Relaxed point defects in CuPS2 (C2/c)

Each is one defect in a periodic cell, named by the atoms that it adds and removes. Nearby atoms may have rearranged, and its site needn't be the most stable one. Unless it was free, the lattice is the bulk crystal's, which may come from another functional.

One S vacancy (Cu20P20S39, charge +2), relaxed in r2SCAN+rVV10:
79
Lattice="-9.0285 -3.4573 5.6353 4.8361 -3.4573 11.3557 -7.631 10.3718 -0.0284" pbc="T T T"
P -5.202 4.361 1.093
Cu -3.061 4.322 1.625
P -3.107 0.93 1.711
S -2.211 2.494 2.707
S -6.651 4.236 2.715
S -9.91 5.966 2.732
S -2.381 -0.756 2.903
S -6.785 7.871 2.918
P -5.885 2.559 3.883
Cu -5.956 -0.878 3.999
Cu -5.954 6.037 4.004
Cu -3.739 2.649 4.387
P -3.814 -0.886 4.521
P -3.812 6.01 4.54
Cu -11.406 6.1 4.496
S -10.589 0.975 5.535
S -15 6.109 5.527
S -2.873 -2.408 5.566
S 0.338 -0.766 5.591
S -7.281 2.688 5.563
S -2.96 4.423 5.557
S -7.453 -0.991 5.723
S -3.181 0.827 5.712
S -10.726 4.231 5.739
S -7.397 5.952 5.771
P -6.625 -2.59 6.717
Cu -6.726 0.855 6.8
Cu -14.303 4.285 6.826
P -6.587 4.359 6.792
Cu -4.499 -2.934 6.949
Cu -6.644 7.796 6.873
Cu -4.43 4.363 7.285
P -4.547 0.761 7.375
P -12.153 4.337 7.368
P -4.497 7.846 7.396
S -11.285 5.934 8.348
S -7.998 -2.694 8.391
S -0.389 0.789 8.411
S -3.859 2.405 8.353
S -8.039 4.26 8.403
S -0.548 -2.464 8.606
S -8.128 1.002 8.583
S -11.397 2.662 8.562
S -3.777 6.142 8.582
P -7.28 -4.405 9.567
Cu -7.412 -0.876 9.638
P 0.349 -0.911 9.608
P -7.327 2.592 9.621
Cu -7.363 6.078 9.688
Cu -5.133 -4.313 10.098
P -5.228 -0.839 10.122
Cu 2.502 -0.848 10.131
Cu -5.193 2.602 10.161
P -5.221 6.018 10.206
S -4.543 -2.451 11.177
S -1.091 -0.769 11.237
S -8.745 2.695 11.248
S -4.364 4.432 11.21
S 3.151 -2.678 11.43
S -8.743 -0.951 11.441
S -4.599 0.762 11.393
S -1.243 2.47 11.437
S -12.115 4.239 11.372
S -1.222 -4.409 11.452
P -7.995 4.384 12.437
P -7.967 -2.57 12.45
Cu -0.412 -2.579 12.533
Cu -8.097 0.892 12.563
Cu -5.846 4.338 12.948
Cu -5.831 -2.602 13.064
P -5.956 0.94 13.108
S -4.978 -4.438 14.067
S -9.435 4.225 14.055
S -1.916 -2.483 14.266
S -5.185 -0.747 14.272
S -9.578 0.964 14.278
P -8.709 2.545 15.267
Cu -8.759 -0.871 15.368
P -6.621 -0.904 15.895

One S vacancy (Cu20P20S39, charge -2), relaxed in r2SCAN+rVV10:
79
Lattice="-9.0285 -3.4573 5.6353 4.8361 -3.4573 11.3557 -7.631 10.3718 -0.0284" pbc="T T T"
P -5.183 4.389 1.13
Cu -3.04 4.369 1.646
P -3.079 0.91 1.684
S -2.192 2.498 2.656
S -6.652 4.231 2.719
S -9.914 5.962 2.678
S -2.352 -0.792 2.786
S -6.756 7.878 2.941
P -5.83 2.539 3.912
Cu -5.922 -0.861 3.995
Cu -5.934 6.019 4.009
Cu -3.702 2.576 4.418
Cu -11.389 6.093 4.429
P -3.768 -0.793 4.515
P -3.815 5.982 4.559
S -2.965 -2.442 5.521
S -10.619 1.001 5.503
S 0.295 -0.769 5.579
S -3.12 0.759 5.633
S -7.194 2.575 5.638
S -2.993 4.393 5.61
S -14.905 6.169 5.561
S -7.436 -0.958 5.726
S -10.732 4.258 5.713
S -7.339 5.86 5.791
P -6.542 -2.471 6.779
Cu -14.288 4.337 6.837
P -6.518 4.259 6.841
Cu -6.687 7.768 6.864
Cu -6.597 0.71 7.061
Cu -4.378 -2.17 7.316
Cu -4.417 3.819 7.413
P -12.155 4.456 7.371
P -4.535 7.847 7.36
P -4.658 0.056 8.082
S -11.316 6.073 8.309
S -8.05 -2.687 8.371
S -0.37 0.765 8.424
S -8.045 4.245 8.374
S -3.57 1.936 8.508
S -3.799 6.145 8.529
S -0.57 -2.459 8.616
S -8.336 1.014 8.577
S -11.394 2.732 8.589
P -7.352 2.529 9.537
P -7.298 -4.347 9.585
P 0.365 -0.909 9.602
Cu -7.573 -0.866 9.703
Cu -7.373 6.068 9.676
Cu -5.183 2.674 9.937
Cu -5.156 -4.218 10.104
Cu 2.513 -0.836 10.089
P -5.398 -0.659 10.081
P -5.219 6.033 10.149
S -4.368 -2.282 11.013
S -4.37 4.43 11.112
S -1.059 -0.742 11.248
S -8.746 2.708 11.229
S -12.151 4.261 11.348
S -1.23 -4.411 11.448
S 3.161 -2.666 11.365
S -4.656 0.869 11.398
S -8.984 -0.963 11.474
S -1.21 2.499 11.465
P -8 -2.522 12.392
P -7.988 4.372 12.416
Cu -0.396 -2.578 12.535
Cu -8.138 0.868 12.536
Cu -5.815 -2.546 12.778
Cu -5.844 4.327 12.874
P -5.997 0.937 13.055
S -5.041 -4.38 13.964
S -9.417 4.241 14.052
S -5.213 -0.755 14.217
S -1.909 -2.464 14.267
S -9.631 0.991 14.282
P -8.685 2.549 15.25
Cu -8.775 -0.853 15.34
P -6.636 -0.874 15.851

One S vacancy (Cu20P20S39, charge +1, atomic moments summing to 0.7 μB), relaxed in r2SCAN+rVV10:
79
Lattice="-9.0285 -3.4573 5.6353 4.8361 -3.4573 11.3557 -7.631 10.3718 -0.0284" pbc="T T T"
P -5.199 4.364 1.091
Cu -3.06 4.319 1.625
P -3.118 0.933 1.713
S -2.213 2.489 2.714
S -6.638 4.231 2.721
S -9.907 5.962 2.73
S -2.394 -0.754 2.905
S -6.789 7.886 2.917
P -5.882 2.549 3.894
Cu -5.966 -0.88 4.005
Cu -5.963 6.048 4.005
Cu -3.739 2.64 4.403
P -3.825 -0.887 4.531
P -3.824 6.009 4.543
Cu -11.407 6.093 4.491
S -10.591 0.977 5.53
S -15.001 6.118 5.524
S -2.882 -2.413 5.566
S 0.335 -0.755 5.588
S -7.274 2.678 5.575
S -2.961 4.427 5.56
S -7.465 -0.99 5.729
S -3.185 0.811 5.73
S -10.735 4.222 5.731
S -7.413 5.946 5.77
P -6.629 -2.584 6.727
Cu -6.72 0.841 6.83
Cu -14.307 4.294 6.826
P -6.583 4.362 6.793
Cu -6.652 7.795 6.865
Cu -4.506 -2.933 6.958
Cu -4.43 4.35 7.295
P -4.547 0.751 7.416
P -12.16 4.342 7.366
P -4.508 7.848 7.391
S -11.276 5.928 8.345
S -8.004 -2.687 8.396
S -0.396 0.783 8.408
S -3.821 2.402 8.369
S -8.031 4.25 8.403
S -0.553 -2.465 8.605
S -8.163 1 8.59
S -11.41 2.665 8.563
S -3.776 6.147 8.581
P -7.274 -4.393 9.574
P 0.345 -0.908 9.603
P -7.32 2.57 9.619
Cu -7.382 -0.867 9.66
Cu -7.363 6.074 9.686
Cu -5.128 -4.302 10.103
P -5.199 -0.826 10.127
Cu 2.495 -0.844 10.123
Cu -5.188 2.6 10.163
P -5.223 6.017 10.203
S -4.443 -2.442 11.167
S -1.09 -0.766 11.235
S -8.748 2.697 11.243
S -4.356 4.438 11.209
S 3.14 -2.677 11.43
S -8.796 -0.96 11.43
S -4.552 0.765 11.414
S -1.237 2.475 11.436
S -12.122 4.239 11.371
S -8.855 5.953 11.422
P -7.964 -2.551 12.443
P -7.991 4.375 12.434
Cu -0.42 -2.584 12.533
Cu -8.092 0.881 12.547
Cu -5.845 4.335 12.945
Cu -5.815 -2.58 13.005
P -5.951 0.94 13.082
S -4.995 -4.427 14.05
S -9.437 4.223 14.052
S -1.925 -2.483 14.269
S -5.184 -0.745 14.262
S -9.584 0.971 14.267
P -8.706 2.543 15.262
Cu -8.764 -0.87 15.356
P -6.626 -0.909 15.874

One S vacancy (Cu20P20S39, charge -1, atomic moments summing to 0.7 μB), loosely relaxed in r2SCAN+rVV10:
79
Lattice="-9.0285 -3.4573 5.6353 4.8361 -3.4573 11.3557 -7.631 10.3718 -0.0284" pbc="T T T"
P -5.185 4.388 1.121
Cu -3.041 4.367 1.635
P -3.075 0.915 1.677
S -2.192 2.5 2.657
S -6.656 4.233 2.716
S -9.91 5.959 2.684
S -2.347 -0.787 2.794
S -6.763 7.877 2.94
P -5.828 2.549 3.894
Cu -5.935 -0.88 3.961
Cu -5.93 6.02 4.003
Cu -3.695 2.587 4.404
Cu -11.376 6.081 4.44
P -3.783 -0.815 4.487
P -3.806 5.993 4.547
S -2.966 -2.438 5.522
S -10.605 0.996 5.505
S 0.278 -0.769 5.583
S -3.208 0.754 5.633
S -7.189 2.589 5.627
S -2.968 4.4 5.589
S -14.892 6.168 5.574
S -7.388 -0.957 5.726
S -10.719 4.252 5.714
S -7.334 5.865 5.789
P -6.55 -2.492 6.8
Cu -14.286 4.323 6.841
P -6.522 4.273 6.841
Cu -6.684 7.775 6.863
Cu -6.586 0.743 7.009
Cu -4.376 -2.239 7.298
Cu -4.395 3.906 7.363
P -12.147 4.432 7.364
P -4.53 7.852 7.352
P -4.664 0.028 8.072
S -11.307 6.043 8.315
S -8.055 -2.68 8.379
S -0.386 0.778 8.426
S -8.04 4.262 8.382
S -3.738 1.948 8.489
S -3.781 6.157 8.533
S -0.564 -2.457 8.616
S -8.261 1.023 8.573
S -11.381 2.718 8.58
P -7.312 -4.355 9.592
P 0.358 -0.9 9.602
P -7.36 2.566 9.577
Cu -7.571 -0.865 9.721
Cu -7.353 6.08 9.684
Cu -5.213 2.68 10.045
Cu -5.167 -4.233 10.095
Cu 2.507 -0.829 10.085
P -5.401 -0.673 10.123
P -5.199 6.038 10.153
S -4.372 -2.3 11.006
S -4.333 4.446 11.13
S -1.066 -0.742 11.246
S -8.762 2.706 11.232
S -12.142 4.263 11.343
S -1.224 -4.412 11.444
S 3.169 -2.654 11.365
S -4.641 0.853 11.427
S -8.998 -0.962 11.476
S -1.22 2.496 11.46
P -8.018 -2.525 12.394
P -7.985 4.373 12.413
Cu -0.394 -2.578 12.524
Cu -8.141 0.865 12.536
Cu -5.827 -2.549 12.782
Cu -5.836 4.323 12.873
P -6 0.934 13.071
S -5.042 -4.376 13.963
S -9.422 4.226 14.038
S -5.213 -0.763 14.216
S -1.901 -2.464 14.261
S -9.621 0.987 14.292
P -8.675 2.549 15.249
Cu -8.768 -0.856 15.352
P -6.629 -0.884 15.858

One Cu vacancy (Cu19P20S40, charge -1), loosely relaxed in r2SCAN+rVV10:
79
Lattice="-9.0285 -3.4573 5.6353 4.8361 -3.4573 11.3557 -7.631 10.3718 -0.0284" pbc="T T T"
P -5.191 4.358 1.09
Cu -3.058 4.309 1.617
P -3.13 0.896 1.734
S -2.253 2.475 2.723
S -6.624 4.223 2.722
S -9.881 5.951 2.699
S -2.385 -0.765 2.92
S -6.788 7.89 2.918
P -5.883 2.536 3.917
Cu -5.98 -0.874 4.031
Cu -5.969 6.051 4.009
Cu -11.383 6.082 4.438
Cu -3.752 2.588 4.469
P -3.826 5.998 4.523
P -3.845 -0.954 4.579
S -10.594 0.975 5.514
S -14.936 6.139 5.53
S -3.024 -2.473 5.612
S 0.297 -0.768 5.581
S -7.314 2.685 5.556
S -2.972 4.429 5.558
S -10.749 4.222 5.711
S -7.464 5.937 5.744
S -7.452 -0.984 5.772
S -3.118 0.764 5.756
P -6.522 -2.55 6.784
Cu -14.31 4.297 6.82
P -6.591 4.367 6.759
Cu -6.671 7.775 6.834
Cu -6.662 0.853 6.862
Cu -4.461 4.328 7.291
P -4.526 0.902 7.416
P -12.172 4.396 7.375
P -4.532 7.833 7.363
S -11.331 5.964 8.289
S -8.018 -2.697 8.386
S -0.393 0.769 8.411
S -3.641 2.499 8.388
S -8.033 4.232 8.385
S -0.539 -2.485 8.603
S -3.785 -0.747 8.583
S -8.188 0.981 8.578
S -11.426 2.652 8.551
S -3.798 6.15 8.57
P -7.292 -4.37 9.578
P 0.347 -0.919 9.6
P -7.295 2.541 9.575
Cu -7.364 -0.867 9.666
Cu -7.377 6.047 9.685
Cu -5.143 -4.312 10.076
Cu 2.484 -0.857 10.139
Cu -5.159 2.608 10.106
P -5.214 -0.882 10.155
P -5.237 6.017 10.2
S -4.367 -2.47 11.179
S -1.082 -0.778 11.241
S -8.716 2.69 11.223
S -4.365 4.442 11.204
S 3.129 -2.684 11.433
S -8.852 -0.975 11.413
S -4.509 0.785 11.418
S -1.239 2.468 11.441
S -12.131 4.231 11.363
S -8.865 5.934 11.424
P -7.983 -2.554 12.414
P -7.986 4.364 12.438
Cu -0.43 -2.602 12.539
Cu -8.065 0.858 12.512
Cu -5.841 -2.582 12.921
P -5.931 0.93 13.049
Cu -5.846 4.34 12.951
S -5.049 -4.428 14.03
S -9.43 4.226 14.055
S -5.204 -0.77 14.234
S -9.576 0.974 14.241
S -1.938 -2.482 14.272
Cu -8.774 -0.869 15.345
P -8.681 2.533 15.254
P -6.636 -0.9 15.871

One P vacancy (Cu20P19S40, charge -3), relaxed in r2SCAN+rVV10:
79
Lattice="-9.0285 -3.4573 5.6353 4.8361 -3.4573 11.3557 -7.631 10.3718 -0.0284" pbc="T T T"
P -5.237 4.356 1.085
Cu -3.102 4.344 1.603
P -3.142 0.945 1.702
S -2.23 2.517 2.666
S -6.674 4.223 2.722
S -9.922 5.996 2.805
S -2.391 -0.738 2.857
S -6.933 7.838 2.878
P -5.891 2.544 3.905
Cu -5.93 -0.845 4.049
Cu -6.015 6.055 3.999
Cu -3.756 2.606 4.395
P -3.875 6.027 4.537
Cu -11.436 6.089 4.478
P -3.778 -0.845 4.557
S -2.932 -2.437 5.539
S -10.648 1.008 5.504
S -3.008 4.435 5.52
S -15.001 6.152 5.513
S 0.345 -0.777 5.583
S -3.003 0.831 5.633
S -7.288 2.667 5.58
S -10.807 4.24 5.723
S -7.442 -0.973 5.774
S -7.459 5.923 5.78
P -6.581 -2.566 6.774
Cu -6.56 0.852 6.838
P -6.576 4.348 6.789
Cu -6.668 7.779 6.849
Cu -14.359 4.338 6.852
Cu -4.461 -2.528 7.29
Cu -4.442 4.304 7.306
P -4.415 0.81 7.414
P -12.211 4.425 7.387
P -4.531 7.855 7.389
S -7.983 -2.707 8.409
S -0.56 0.738 8.417
S -3.588 2.489 8.369
S -8.01 4.141 8.383
S -11.301 5.975 8.364
S -3.839 -0.734 8.541
S -11.48 2.704 8.541
S -0.547 -2.516 8.618
S -3.794 6.152 8.564
S -7.806 0.789 8.764
P -7.309 -4.481 9.523
P 0.254 -0.88 9.587
P -7.121 2.493 9.642
Cu -7.364 5.995 9.665
Cu -7.054 -1.228 9.966
Cu -5.189 -4.369 10.118
Cu 2.403 -0.796 10.086
Cu -5.007 2.599 10.179
P -5.222 5.996 10.2
S -5.223 -2.295 10.874
S -8.661 2.673 11.21
S -4.302 4.489 11.237
S -1.157 -0.786 11.253
S 3.075 -2.625 11.381
S -1.204 2.496 11.428
S -12.146 4.232 11.366
S -8.846 5.932 11.414
S -8.81 -0.979 11.468
S -4.481 0.812 11.466
P -7.954 4.351 12.411
P -7.993 -2.552 12.506
Cu -0.449 -2.594 12.542
Cu -7.996 0.866 12.54
P -5.821 0.998 12.95
Cu -5.822 4.325 12.946
Cu -5.836 -2.55 12.985
S -5.042 -4.419 14.051
S -9.387 4.253 14.055
S -5.182 -0.748 14.234
S -9.569 0.999 14.224
S -1.948 -2.486 14.28
Cu -8.791 -0.896 15.276
P -8.702 2.544 15.267
P -6.64 -0.882 15.785

One P vacancy (Cu20P19S40, charge -2, atomic moments summing to 0.8 μB), loosely relaxed in r2SCAN+rVV10:
79
Lattice="-9.0285 -3.4573 5.6353 4.8361 -3.4573 11.3557 -7.631 10.3718 -0.0284" pbc="T T T"
P -5.242 4.354 1.095
Cu -3.106 4.334 1.608
P -3.127 0.941 1.707
S -2.222 2.514 2.676
S -6.675 4.216 2.731
S -9.905 5.987 2.785
S -2.387 -0.748 2.868
S -6.87 7.841 2.896
P -5.879 2.546 3.914
Cu -5.928 -0.852 4.04
Cu -6.009 6.039 4.018
Cu -3.74 2.618 4.412
P -3.864 6.027 4.526
Cu -11.409 6.083 4.465
P -3.78 -0.857 4.556
S -2.927 -2.447 5.539
S -10.644 0.997 5.514
S -2.978 4.459 5.524
S -14.988 6.154 5.512
S 0.295 -0.786 5.591
S -7.273 2.658 5.59
S -3.019 0.825 5.655
S -10.776 4.24 5.724
S -7.435 -0.97 5.765
S -7.461 5.903 5.788
P -6.574 -2.558 6.763
Cu -6.553 0.842 6.849
Cu -14.348 4.329 6.828
P -6.553 4.337 6.794
Cu -6.68 7.767 6.851
Cu -4.45 -2.529 7.285
Cu -4.412 4.306 7.305
P -4.41 0.796 7.431
P -12.202 4.392 7.355
P -4.537 7.863 7.373
S -11.31 5.957 8.344
S -8.019 -2.708 8.378
S -0.53 0.735 8.438
S -3.582 2.478 8.376
S -7.988 4.128 8.395
S -3.767 -0.755 8.537
S -11.461 2.695 8.535
S -0.543 -2.527 8.627
S -3.784 6.169 8.557
S -7.856 0.814 8.734
P -7.357 -4.427 9.543
P 0.28 -0.909 9.605
P -7.12 2.489 9.656
Cu -7.358 5.983 9.672
Cu -7.154 -1.115 9.889
Cu -5.204 -4.29 10.068
Cu 2.439 -0.817 10.094
Cu -4.996 2.555 10.199
P -5.214 5.992 10.196
S -5.405 -2.219 10.841
S -8.657 2.676 11.214
S -4.301 4.47 11.227
S -1.141 -0.794 11.258
S 3.1 -2.645 11.387
S -1.23 2.485 11.437
S -12.157 4.268 11.351
S -8.841 5.933 11.419
S -8.864 -0.964 11.475
S -4.45 0.764 11.479
P -7.952 4.356 12.419
Cu -0.434 -2.596 12.546
P -8.065 -2.546 12.494
Cu -7.992 0.871 12.529
Cu -5.817 4.324 12.944
Cu -5.898 -2.509 12.981
P -5.815 0.979 12.953
S -5.053 -4.384 14.008
S -9.389 4.246 14.056
S -9.553 0.998 14.231
S -1.932 -2.485 14.283
S -5.19 -0.748 14.26
Cu -8.799 -0.889 15.31
P -8.683 2.547 15.264
P -6.65 -0.888 15.821

One interstitial S atom (Cu20P20S41, charge -2), loosely relaxed in r2SCAN+rVV10:
81
Lattice="-9.0285 -3.4573 5.6353 4.8361 -3.4573 11.3557 -7.631 10.3718 -0.0284" pbc="T T T"
Cu -3.091 4.39 1.536
P -3.049 0.897 1.755
S -6.638 4.241 2.646
S -2.189 2.574 2.677
S -9.894 5.921 2.697
S -6.638 7.918 2.912
S -7.087 0.921 3.245
S -1.941 -1.282 3.277
P -5.9 2.542 3.849
Cu -5.768 -0.893 3.932
Cu -5.998 6.019 3.998
P -3.594 -1.083 4.439
Cu -3.731 2.539 4.372
Cu -11.364 6.002 4.451
P -3.866 5.988 4.529
S -10.576 0.994 5.503
S -7.264 2.743 5.549
S -2.993 4.408 5.512
S -14.922 6.213 5.509
S 0.337 -0.748 5.619
S -7.261 -0.964 5.743
S -3.042 0.734 5.713
S -10.668 4.219 5.74
S -10.727 7.761 5.724
S -7.456 5.972 5.767
P -6.572 -2.557 6.842
Cu -6.584 0.912 6.827
P -6.547 4.405 6.756
Cu -14.18 4.493 6.844
Cu -6.71 7.803 6.904
P -4.449 0.947 7.321
Cu -4.422 4.347 7.303
P -12.089 4.434 7.39
P -4.565 7.828 7.391
Cu -4.501 -2.622 7.47
S -0.35 0.875 8.289
S -8.098 -2.674 8.379
S -3.571 2.5 8.366
S -7.983 4.245 8.378
S -8.1 0.996 8.523
S -11.463 2.672 8.524
S -11.166 5.922 8.457
S -3.773 -0.754 8.559
S -3.796 6.17 8.58
S -0.557 -2.424 8.678
P -7.207 2.546 9.542
P -7.279 -4.307 9.605
Cu -7.32 -0.857 9.623
P 0.259 -0.819 9.712
Cu -7.344 6.091 9.698
Cu -5.138 -4.254 10.137
Cu 2.485 -0.797 10.097
Cu -5.079 2.662 10.086
P -5.193 -0.875 10.178
P -5.21 6.098 10.256
S -1.488 -0.092 10.756
S -4.284 -2.425 11.211
S -8.599 2.573 11.211
S -4.351 4.489 11.225
S -9.008 5.642 11.233
S -8.817 -0.957 11.33
S 3.212 -2.605 11.38
S -4.515 0.818 11.411
S -1.186 2.793 11.447
S -12.176 4.221 11.375
S 0.197 -1.753 12.157
P -0.433 1.034 12.254
P -7.936 -2.5 12.386
P -7.955 4.311 12.396
Cu -8.024 0.781 12.529
Cu -1.409 -3.155 12.745
Cu -5.809 -2.567 12.914
Cu -5.832 4.366 12.988
P -5.914 0.881 13.082
S -5.06 -4.419 14.008
S -9.381 4.22 14.039
S -9.58 1.011 14.204
S -5.139 -0.778 14.252
P -8.653 2.537 15.225
Cu -8.741 -0.809 15.297
P -6.604 -0.889 15.866

One interstitial S atom (Cu20P20S41, charge -1, atomic moments summing to 0.6 μB), loosely relaxed in r2SCAN+rVV10:
81
Lattice="-9.0285 -3.4573 5.6353 4.8361 -3.4573 11.3557 -7.631 10.3718 -0.0284" pbc="T T T"
P -5.204 4.342 1.021
Cu -3.047 4.262 1.602
P -2.314 0.906 1.762
S -6.648 4.216 2.671
S -9.919 6.001 2.665
S -1.945 2.613 2.843
S -6.771 7.908 2.92
S -2.373 -0.875 3.11
S -7.141 0.981 3.166
P -5.933 2.527 3.875
Cu -6.02 -0.891 4.027
Cu -6 6.03 3.986
Cu -3.748 2.563 4.325
Cu -11.387 6.059 4.426
P -3.859 5.991 4.483
P -3.886 -0.957 4.589
S -10.596 1.001 5.49
S -2.996 4.406 5.474
S -14.929 6.152 5.526
S 0.324 -0.757 5.602
S -7.283 2.747 5.577
S -3.06 -2.52 5.659
S -3.139 0.76 5.73
S -10.722 4.249 5.715
S -7.461 5.964 5.75
S -7.422 -0.954 5.817
P -6.603 -2.561 6.811
P -6.564 4.412 6.771
Cu -6.643 0.907 6.865
Cu -14.268 4.382 6.858
Cu -6.672 7.79 6.861
Cu -4.432 4.332 7.248
P -4.522 7.84 7.324
Cu -4.501 -2.595 7.402
P -4.52 0.965 7.381
P -12.143 4.409 7.37
S -8.045 -2.677 8.415
S -0.394 0.828 8.352
S -3.613 2.52 8.381
S -7.972 4.29 8.421
S -11.218 5.936 8.385
S -11.446 2.673 8.498
S -3.762 6.146 8.468
S -0.553 -2.435 8.605
S -3.803 -0.73 8.572
S -8.137 1.043 8.572
P -7.298 -4.359 9.595
P 0.294 -0.844 9.603
P -7.232 2.586 9.59
Cu -7.362 -0.817 9.663
Cu -7.296 6.153 9.716
Cu 2.475 -0.763 10.019
Cu -5.154 -4.27 10.088
Cu -5.096 2.707 10.13
P -5.23 -0.851 10.192
P -5.113 6.181 10.187
S -1.278 -0.521 11.026
S 3.568 -2.525 11.075
S -4.358 -2.428 11.191
S -8.665 2.609 11.213
S -4.344 4.559 11.238
S -9.064 5.733 11.226
S -12.153 4.216 11.31
S -8.868 -0.956 11.379
S -4.51 0.827 11.415
S -1.142 2.58 11.465
S 0.729 -2.313 12.322
P -7.983 -2.505 12.404
P -8.033 4.373 12.358
Cu -8.061 0.823 12.524
Cu -5.855 -2.519 12.921
Cu -5.896 4.414 12.926
Cu -1.088 -3.313 12.989
P -5.937 0.946 13.054
S -5.018 -4.387 13.911
S -9.443 4.212 14.041
S -5.167 -0.715 14.241
S -9.596 0.989 14.232
P -8.68 2.541 15.225
Cu -8.751 -0.84 15.303
P -6.621 -0.877 15.853

One interstitial P atom (Cu20P21S40, charge +3), loosely relaxed in r2SCAN+rVV10:
81
Lattice="-9.0285 -3.4573 5.6353 4.8361 -3.4573 11.3557 -7.631 10.3718 -0.0284" pbc="T T T"
P -5.545 4.579 1.356
P -2.948 0.817 1.773
Cu -3.245 4.35 1.789
S -9.867 5.921 2.702
S -2.155 2.433 2.805
S -6.68 1.024 2.879
S -6.885 4.34 2.927
S -6.778 7.915 2.928
S -2.3 -0.866 2.959
Cu -5.943 -0.86 3.995
P -5.916 2.596 3.967
Cu -5.996 6.124 4.113
Cu -11.37 6.052 4.425
Cu -3.756 2.631 4.463
P -3.802 -0.93 4.552
P -3.84 6.016 4.589
S 0.316 -0.743 5.543
S -10.581 0.977 5.544
S -14.961 6.183 5.496
S -2.955 -2.499 5.573
S -7.325 2.647 5.599
S -2.935 4.445 5.558
S -7.422 -0.943 5.726
S -3.106 0.775 5.738
S -10.75 4.21 5.712
S -7.498 5.903 5.786
P -6.58 -2.532 6.738
P -6.581 4.334 6.793
Cu -14.33 4.426 6.825
Cu -6.642 7.762 6.754
Cu -6.661 0.845 6.888
Cu -4.452 -2.591 7.288
Cu -4.43 4.299 7.283
P -12.186 4.393 7.336
P -4.518 0.906 7.403
P -4.506 7.793 7.361
S -0.386 0.734 8.342
S -8.006 -2.66 8.374
S -0.667 -2.676 8.371
S -3.616 2.465 8.389
S -8.012 4.199 8.406
S -11.289 5.932 8.351
S -11.466 2.692 8.547
S -3.774 -0.789 8.58
S -8.188 0.96 8.588
S -3.758 6.123 8.56
P 0.231 -1.115 9.219
P -7.274 -4.34 9.56
P -7.28 2.507 9.588
Cu -7.336 -0.861 9.669
Cu -7.353 6.036 9.656
Cu 2.414 -0.926 10.046
Cu -5.139 -4.296 10.118
Cu -5.139 2.542 10.1
P -5.2 -0.912 10.211
P -5.196 5.976 10.181
S -4.316 -2.486 11.212
S -1.039 -0.658 11.165
S -8.71 2.718 11.228
S -4.375 4.385 11.182
S -8.851 -0.935 11.391
S -4.479 0.752 11.429
S -12.113 4.251 11.382
S -1.138 -4.387 11.47
S 3.285 -2.803 11.468
S -1.312 2.601 11.48
P 0.993 -0.726 11.741
P -7.964 -2.515 12.341
P -7.946 4.356 12.441
Cu -0.292 -2.572 12.549
Cu -8.077 0.881 12.519
Cu -5.833 -2.58 12.911
Cu -5.804 4.303 12.96
P -5.937 0.916 13.052
S -5.087 -4.423 14.046
S -9.401 4.234 14.034
S -5.221 -0.796 14.25
S -9.566 0.948 14.268
P -8.672 2.533 15.239
Cu -8.816 -0.931 15.379
P -6.649 -0.914 15.871

One interstitial P atom (Cu20P21S40, charge +1), loosely relaxed in r2SCAN+rVV10:
81
Lattice="-9.0285 -3.4573 5.6353 4.8361 -3.4573 11.3557 -7.631 10.3718 -0.0284" pbc="T T T"
P -5.113 4.32 1.148
P -3.068 0.789 1.508
Cu -2.869 4.311 1.749
P -1.52 2.365 1.777
S -6.601 4.226 2.712
S -9.873 5.934 2.663
S -2.343 -0.749 2.875
S -6.81 7.901 2.889
S -1.945 3.083 3.563
P -5.912 2.541 3.92
Cu -5.947 -0.873 3.96
Cu -6.028 6.065 4.009
Cu -11.381 6.058 4.388
P -3.825 -0.9 4.494
Cu -3.857 2.625 4.643
P -3.905 6.08 4.56
S -2.956 -2.473 5.498
S -10.632 1.001 5.475
S -7.384 2.667 5.504
S -14.959 6.145 5.492
S 0.312 -0.773 5.566
S -7.431 -0.981 5.682
S -10.746 4.242 5.705
S -3.105 4.576 5.688
S -7.527 5.936 5.728
S -3.097 0.746 5.755
P -6.579 -2.549 6.709
P -6.705 4.342 6.746
Cu -6.651 0.853 6.778
Cu -14.305 4.354 6.823
Cu -6.695 7.755 6.828
Cu -4.442 -2.563 7.244
Cu -4.612 4.257 7.331
P -4.537 0.889 7.37
P -12.176 4.44 7.359
P -4.555 7.832 7.366
S -8.159 4.177 8.333
S -11.262 5.992 8.336
S -8.008 -2.68 8.359
S -0.394 0.758 8.398
S -3.655 2.461 8.363
S -8.101 0.962 8.525
S -3.805 6.116 8.517
S -0.559 -2.485 8.599
S -3.793 -0.775 8.571
S -11.442 2.779 8.576
P -7.311 2.556 9.54
P -7.3 -4.38 9.554
P 0.348 -0.925 9.584
Cu -7.457 5.982 9.607
Cu -7.363 -0.877 9.665
P -5.306 5.82 10.04
Cu -5.165 -4.266 10.078
Cu 2.496 -0.879 10.102
Cu -5.183 2.557 10.073
P -5.232 -0.912 10.192
S -4.361 4.365 11.149
S 3.059 -2.886 11.173
S -4.342 -2.471 11.201
S -8.737 2.679 11.194
S -1.039 -0.763 11.256
S -8.834 -0.988 11.415
S -4.505 0.768 11.39
S -12.173 4.295 11.355
S -8.852 5.941 11.411
S -1.102 2.459 11.486
P -7.972 -2.571 12.419
P -7.98 4.348 12.397
Cu -0.402 -2.603 12.522
Cu -8.084 0.864 12.499
Cu -5.831 -2.588 12.933
Cu -5.831 4.323 12.908
P -5.939 0.924 13.017
S -5.032 -4.44 14.018
S -9.421 4.219 14.016
S -1.914 -2.477 14.234
S -5.189 -0.765 14.232
S -9.608 0.979 14.221
P -8.688 2.531 15.212
Cu -8.785 -0.868 15.29
P -6.659 -0.834 15.808
